Relaxed surfaces of Ge3Se4S (C2/m)

Miller indices refer to the conventional cell with roughly a = 20.4 Å, b = 3.7 Å, c = 12.6 Å, beta = 109.5°. A slab's termination, or an adsorbate's site, needn't be the most stable one. Unless it was free, the lattice is the bulk crystal's, which may come from another functional.

A (112) slab (24 Ge, 8 S and 32 Se atoms), relaxed in r2SCAN+rVV10 with the first 28 atoms held:
64
Lattice="10.0201 0 0 -2.6619 14.2841 0 0 0 25.8167" pbc="T T F"
Se 0.703 0.195 10.934
S -0.107 3.691 10.853
Se -0.511 7.201 10.87
Se -1.198 10.829 10.903
Ge 7.443 8.594 11.333
Ge 8.034 5.18 11.42
Ge 6.703 12.322 11.42
Ge 8.624 1.767 11.507
Se 5.344 10.166 11.907
Se 4.583 13.815 11.937
Se 6.558 3.16 11.97
S 6.154 6.669 11.988
Ge 2.986 11.666 12.376
Se 1.781 9.52 12.903
Se 0.949 13.163 12.914
Ge -0.257 11.017 13.441
S 9.257 1.729 13.829
Se 8.853 5.239 13.846
Se 8.166 8.867 13.879
Se 7.406 12.517 13.91
Ge 6.788 6.632 14.31
Ge 7.378 3.219 14.397
Ge 6.047 10.361 14.397
Ge 5.306 14.089 14.484
Se 5.903 1.198 14.947
Se 4.688 8.204 14.883
Se 3.928 11.854 14.914
S 5.499 4.708 14.964
Se 2.911 14.131 6.809
Se 1.625 1.656 7.172
Se -0.391 8.69 7.28
S 0.632 5.194 7.745
Ge 3.542 0.398 7.772
Se -0.413 12.673 7.93
Se 8.393 1.689 8.066
Ge 7.997 10.25 8.426
Ge 0.285 0.045 8.501
Ge -0.787 6.788 8.498
Se 5.988 12.476 8.461
Ge 9.242 3.754 8.689
Se 7.341 5.263 8.71
S 6.579 8.646 9.209
Ge 3.766 13.72 9.183
Se 2.526 11.554 9.859
Se 4.102 0.854 10.053
Ge 0.462 12.878 10.428
Ge 2.267 9.804 15.388
Se 1.289 7.545 15.764
Se 0.204 11.129 15.958
Ge -1.037 8.962 16.634
S 6.17 14.037 16.607
Se 8.07 3.136 17.107
Ge 6.17 4.645 17.128
Ge 6.178 1.611 17.318
Ge 5.106 8.354 17.315
Se 6.762 10.206 17.356
Ge 4.752 12.433 17.391
Se 7.019 6.71 17.75
Se 3.143 10.01 17.887
Ge 1.85 8.001 18.045
S 4.759 3.204 18.072
Se 3.12 13.993 18.536
Se 3.767 6.743 18.644
Se -0.182 8.552 19.008

A (31-3) slab (36 Ge, 12 S and 48 Se atoms), relaxed in r2SCAN+rVV10 with the first 30 atoms held:
96
Lattice="11.2552 0 0 2.4652 14.1261 0 0 0 32.6502" pbc="T T F"
Ge 2.541 12.589 14.052
Se 2.047 4.11 14.208
Se 5.867 4.137 14.235
Se 9.546 4.117 14.201
Ge 4.234 9.614 14.595
Se 3.955 0.992 14.982
Se 7.711 0.985 14.989
Se 11.391 0.966 14.954
Ge 5.926 6.639 15.137
Se 4.38 11.935 15.669
S 12.065 12.134 15.662
Ge 3.861 3.341 15.881
Ge 7.753 3.401 15.935
Ge 11.645 3.461 15.988
S 5.907 8.795 16.208
Se 2.337 8.994 16.201
Ge 9.58 0.164 16.732
Se 4.116 5.837 16.915
Se 7.795 5.817 16.88
Se 11.551 5.811 16.887
Ge 2.483 11.315 17.274
Se 9.64 2.666 17.634
Se 2.204 2.693 17.661
Se 5.96 2.686 17.668
Ge 4.175 8.34 17.817
Se 2.629 13.636 18.348
S 10.314 13.834 18.341
Ge 2.11 5.042 18.56
Ge 6.002 5.102 18.614
Ge 9.894 5.162 18.668
Se 4.465 10.392 6.85
S 4.628 6.735 7.626
Se 7.529 4.323 7.833
Se 1.709 0.331 8.541
Ge 5.108 8.742 8.46
Ge 4.32 12.109 8.5
Se 5.369 0.789 8.637
Ge 6.421 6.058 8.835
Se 9.104 0.104 8.971
Se 7.357 8.267 9.098
Ge 9.264 3.756 9.578
Se 2.385 11.585 9.803
Se 6.249 11.597 9.783
Ge 7.132 0.542 10.148
Ge 3.863 0.017 10.434
S 3.927 8.823 10.409
Ge 13.52 14.016 10.608
S 9.258 5.681 10.901
Se 5.575 5.416 10.989
Se 7.748 2.539 11.424
Se 11.347 2.308 11.537
Se 3.704 2.414 11.488
Ge 4.308 10.951 11.483
Ge 5.803 7.887 11.918
Se 8.448 13.471 11.912
Se 4.369 13.379 12.321
Ge 7.721 5.137 12.443
Se 11.949 13.348 12.438
Se 6.105 10.268 13.048
Ge 5.553 1.652 13.137
S 2.54 10.428 13.093
Ge 2.035 1.805 13.182
Ge 9.537 1.682 13.272
S 7.626 7.158 13.596
Se 4.025 7.294 13.597
Se 11.842 10.659 18.763
S 4.101 10.545 18.961
Ge 7.869 1.86 19.447
Se 2.202 7.508 19.583
Se 9.837 7.54 19.647
Se 5.978 7.632 19.563
Ge 11.876 12.916 19.866
Se 4.058 4.527 20.324
Se 11.678 4.45 20.373
Ge 2.375 9.987 20.433
Se 7.776 4.399 20.501
Se 9.855 1.077 21.026
Se 9.776 12.043 21.038
Ge 4.245 6.913 21.166
Ge 7.971 6.869 21.213
Ge 11.546 6.819 21.357
S 6.348 1.221 21.474
Se 7.65 9.57 21.804
S 13.28 12.049 21.787
Ge 6.257 3.488 22.429
Se 3.737 9.194 22.622
Ge 8.216 1.062 22.75
Ge 11.234 11.799 22.791
Se 5.707 6.324 23.128
Se 9.331 6.565 23.343
Ge 5.948 8.689 23.335
Ge 8.989 8.895 23.68
Se 8.186 3.008 23.982
Se 11.183 9.749 23.997
S 10.962 13.505 24.197
Se 7.234 9.241 25.281

A (511) slab (30 Ge, 10 S and 40 Se atoms), relaxed in r2SCAN+rVV10 with the first 32 atoms held:
80
Lattice="13.1037 0 0 0.5315 13.3773 0 0 0 26.6638" pbc="T T F"
Ge 12.101 2.495 11.132
Se 10.528 4.558 11.068
Se 0.571 0.433 11.195
Ge 8.388 3.07 11.713
Se 10.043 0.99 11.829
S 7.053 5.071 11.811
Se 0.581 10.18 12.005
Ge 12.092 12.128 12.05
Ge 5.048 3.743 12.347
Se 3.646 5.886 12.272
Se 6.449 1.6 12.422
Ge 11.639 8.735 12.644
Se 10.046 10.683 12.69
S 3.043 2.415 12.883
Se 13.156 6.496 12.866
Ge 1.708 4.416 12.981
Se 9.525 7.053 13.499
Se 12.672 2.928 13.626
Ge 11.098 4.99 13.562
Ge 7.385 5.565 14.143
S 6.05 7.566 14.241
Se 9.04 3.485 14.259
Se 12.682 12.675 14.435
Ge 10.557 1.246 14.48
Se 2.644 8.381 14.702
Ge 4.045 6.238 14.778
Se 5.447 4.095 14.853
Ge 10.637 11.23 15.075
Se 9.044 13.178 15.12
S 2.04 4.91 15.314
Se 12.154 8.991 15.296
Ge 0.705 6.911 15.412
Se 1.612 4.666 6.546
S 9.327 13.164 6.697
Ge 0.415 6.847 6.751
S 5.782 11.224 7.287
Se 1.911 0.511 7.539
Se 5.458 1.26 7.452
Ge 7.403 12.741 7.583
Se 11.548 5.641 7.851
Ge 13.096 3.79 7.988
Se 11.842 1.828 8.303
Ge 4.35 12.644 8.337
Se 12.402 11.44 8.572
Ge 9.401 0.623 8.938
Se 1.337 7.682 9.131
Ge 1.34 12.537 9.141
S 8.052 2.661 9.343
Se 2.953 10.841 9.304
Ge 13.01 9.479 9.781
Ge 6.061 1.495 9.911
Se 4.674 3.556 9.884
Se 8.016 12.614 9.899
Se 1.003 4.091 10.231
Ge 12.448 6.21 10.2
Se 10.929 8.377 10.211
Ge 2.714 1.956 10.53
S 4.826 13.356 10.47
Se 8.281 9.819 15.956
Se 11.709 5.5 16.1
Ge 10.099 7.49 16.133
Ge 6.415 7.963 16.459
S 5.004 9.91 16.653
Ge 9.21 3.672 16.901
Se 8.025 6.155 17.005
Se 11.038 1.875 17.059
Ge 9.074 0.547 17.339
Se 4.475 6.558 17.271
Ge 2.999 8.699 17.343
Se 1.333 10.705 17.618
Ge 12.822 9.053 17.656
S 1.085 7.222 17.769
Se 7.494 2.156 17.895
Ge 8.276 10.817 18.142
Se 10.806 8.408 18.577
Se 10.274 12.007 18.581
Se 6.469 12.324 18.69
Ge 5.495 10.155 18.896
Se 7.51 9.045 19.518
Se 3.667 9.1 19.8

A (310) slab (24 Ge, 8 S and 32 Se atoms), relaxed in r2SCAN+rVV10 with the first 22 atoms held:
64
Lattice="11.2552 0 0 -3.5371 12.0854 0 0 0 26.4131" pbc="T T F"
S 7.814 7.727 10.981
Ge 0 0 11.641
Ge -1.769 6.043 11.641
Ge 3.826 12.076 11.561
Ge 3.892 0.009 11.72
S -0.096 4.358 12.3
Se 7.59 4.511 12.427
Se -1.651 10.406 12.42
Se 2.169 10.408 12.459
Se 5.925 10.398 12.459
Ge 9.428 2.948 13.199
Ge 7.794 8.625 13.214
Se 0.042 1.175 13.954
Se 3.798 1.165 13.954
Se 7.618 1.167 13.993
Se -1.622 7.062 13.986
S 6.063 7.214 14.113
Ge 2.075 11.564 14.693
Ge 7.736 5.53 14.773
Ge 5.967 11.573 14.773
Ge -1.396 11.582 14.853
S 9.409 3.846 15.432
Ge -0.686 9.294 6.711
Se 1.201 7.74 7.221
Se 4.096 1.988 7.507
Se 0.424 2.16 7.652
Se 7.658 2.667 7.705
S -2.342 8.176 7.884
Ge 9.167 0.723 8.228
Ge 2.247 0.997 8.629
Ge 6.018 1.384 8.749
Se -0.248 10.868 8.836
Ge 0.474 6.481 9.008
Se 3.454 11.314 9.028
Se 9.72 5.117 9.079
Se 7.525 10.883 9.509
S 1.924 4.935 9.586
Ge -1.992 9.222 9.841
Ge 0.174 3.454 9.965
Se 9.529 1.661 10.696
Se 1.923 1.757 10.896
Se 0.011 7.859 10.903
Se 5.672 1.902 11.062
Se 0.295 9.671 15.352
Se 5.957 3.714 15.51
Se 4.044 9.816 15.517
Se 7.694 9.912 15.717
Ge 5.793 8.119 16.448
Ge 7.959 2.351 16.572
S 4.044 6.638 16.827
Se 9.697 0.69 16.904
Se 7.502 6.456 17.334
Se 2.513 0.259 17.385
Ge 5.493 5.091 17.405
Se 6.216 0.705 17.577
Ge -0.051 10.189 17.664
Ge 3.72 10.576 17.784
Ge 8.056 10.85 18.185
S 8.309 3.397 18.529
Se -1.691 8.906 18.709
Se 5.544 9.413 18.761
Se 1.871 9.585 18.906
Se 4.767 3.833 19.192
Ge 6.653 2.279 19.702

A (51-1) slab (24 Ge, 8 S and 32 Se atoms), relaxed in r2SCAN+rVV10 with the first 27 atoms held:
64
Lattice="13.1037 0 0 5.5448 12.1856 0 0 0 26.1673" pbc="T T F"
Se 11.53 0.216 11.032
Ge 8.255 10.483 11.032
Se 11.994 8.593 11.213
Ge 2.998 6.515 11.414
Se 2.058 0.806 11.634
Ge 11.595 11.066 11.75
Se 15.588 9.14 11.865
Ge 14.647 3.432 12.086
Se 5.652 1.353 12.286
Se 6.116 9.731 12.467
Ge 14.935 11.649 12.467
Se 14.057 5.77 12.807
S 9.59 10.433 13.034
Ge 0 0 13.084
S 9.058 1.753 13.133
Se 4.592 6.416 13.36
Ge 3.713 0.537 13.7
Se 12.533 2.455 13.7
Se 12.997 10.832 13.881
Ge 4.001 8.754 14.082
Se 3.061 3.045 14.302
Ge 7.053 1.12 14.418
Se 16.59 11.38 14.534
Ge 15.65 5.671 14.754
Se 6.654 3.592 14.954
Ge 10.393 1.702 15.136
Se 7.118 11.97 15.136
Ge 4.143 7.471 7.413
Se 2.7 2.152 7.718
Se 9.45 7.798 7.697
S 12.83 9.255 7.865
Se 15.129 6.253 8.043
Se 16.241 9.72 8.362
Se 6.619 10.311 8.822
Ge 2.313 4.113 8.902
Ge 7.502 8.075 9.101
Ge 10.963 9.039 9.061
Ge 0.935 1.209 9.188
Se 5.685 6.578 9.193
Se 10.141 11.261 9.522
Ge 14.097 9.556 9.753
Se 13.271 3.547 9.914
Ge 17.634 10.088 10.437
S 13.64 11.733 10.438
Se 3.723 4.068 10.826
S 8.534 8.156 11.04
S 10.047 3.984 15.034
Se 14.995 8.098 15.301
S 5.059 0.415 15.715
Ge 1.025 2.082 15.756
Se 5.532 8.711 16.044
Ge 4.527 2.546 16.459
Se 8.509 0.904 16.596
Ge 11.174 4.251 16.939
Se 12.994 5.544 17.046
Ge 17.784 10.93 16.982
Ge 7.69 3.136 17.095
Ge 16.576 7.89 17.138
Se 11.99 1.887 17.21
Se 3.488 5.652 17.479
Se 2.439 2.436 17.696
S 5.842 2.832 18.298
Se 9.213 4.372 18.396
Se 16.183 9.76 18.471

A (510) slab (24 Ge, 8 S and 32 Se atoms), relaxed in r2SCAN+rVV10 with the first 28 atoms held:
64
Lattice="12.5924 0 0 3.1615 13.0092 0 0 0 26.461" pbc="T T F"
Ge 1.085 1.084 10.953
S 11.544 11.425 11.017
Se 12.541 3.298 11.329
Se 10.395 8.11 11.709
Se 4.277 8.157 11.664
Ge 3.162 10.484 11.93
Ge 9.458 10.484 11.93
Se 14.638 12.812 12.196
Se 8.521 12.858 12.151
Se 3.213 4.661 12.532
S 7.371 9.544 12.843
Ge 2.077 6.876 12.908
Se 13.612 9.373 13.009
Ge 12.412 11.736 13.241
Ge 6.504 11.758 13.22
Se 2.142 1.112 13.451
S 8.383 0.94 13.618
Ge 1.085 3.609 13.553
Se 12.541 5.823 13.929
Se 10.395 10.635 14.31
Se 4.277 10.682 14.264
Ge 0 0 14.531
Ge 6.296 0 14.531
Se 11.477 2.328 14.797
Se 5.359 2.374 14.752
Se 3.213 7.186 15.132
S 7.371 12.069 15.444
Ge 14.669 9.4 15.508
Se 8.99 6.609 7.879
Se 5.277 8.293 8.137
S 11.763 8.813 8.533
Ge 6.852 6.597 8.876
Se 5.26 4.856 9.093
Se 1.701 6.239 9.356
Ge 9.796 8.277 9.394
Se 8.394 10.232 9.438
Se 2.913 2.251 9.509
Ge 3.982 6.866 9.59
Se 14.717 10.136 9.652
Ge 2.064 4.141 10.476
Ge 12.624 9.459 10.557
Se 5.249 11.452 10.697
Ge 6.446 9.244 10.779
S 7.322 7.095 10.959
S 8.506 3.54 15.463
Ge 9.311 1.401 15.727
Se 13.589 11.928 15.789
Ge 3.31 1.213 16.008
Ge 13.721 6.248 15.997
Se 7.387 0.287 16.915
Se 12.76 8.254 16.902
Se 1.83 4.301 17.002
Ge 6.046 2.286 17.104
Ge 12.121 3.063 17.215
Se 0.963 0.462 17.253
Ge 9.038 3.893 17.584
Se 3.577 9.721 17.562
Se 10.872 5.287 17.807
Ge 15.049 11.864 17.786
S 4.248 1.586 18.128
Se 9.988 1.764 18.227
Se 6.854 4.033 18.5
Ge 14.295 8.843 19.063
Se 13.62 11.188 19.527
